Relaxed structures: WS2 on ZrNCl

In the stack, the two sheets are strained by up to about 3% to share a cell.

The stack (Cl6N6S8W4Zr6), relaxed in r2SCAN+rVV10:
30
Lattice="6.2961 0 0 -3.1481 5.4526 0 0 0 26.7282" pbc="T T F"
Cl 4.198 0 7.02
Cl 1.05 1.817 7.02
Cl -2.098 3.635 7.02
Zr 0 0 8.813
Zr 3.148 1.817 8.812
Zr 0 3.635 8.813
N 2.099 0 9.26
N -1.049 1.817 9.26
N 2.099 3.635 9.26
N 0 0 10.972
N 3.149 1.818 10.97
N 0 3.635 10.972
Zr 2.1 0.001 11.419
Zr -1.05 1.817 11.418
Zr 2.099 3.634 11.418
Cl 4.194 0.003 13.213
Cl 1.056 1.816 13.208
Cl 4.196 3.634 13.215
S 0.304 1.988 16.599
S 3.456 1.986 16.589
S -1.263 4.717 16.592
S 1.887 4.711 16.594
W 0.31 0.17 18.166
W 3.459 0.17 18.165
W -1.267 2.898 18.166
W 1.884 2.895 18.166
S 0.308 1.988 19.738
S 3.458 1.987 19.737
S -1.263 4.715 19.738
S 1.884 4.713 19.738
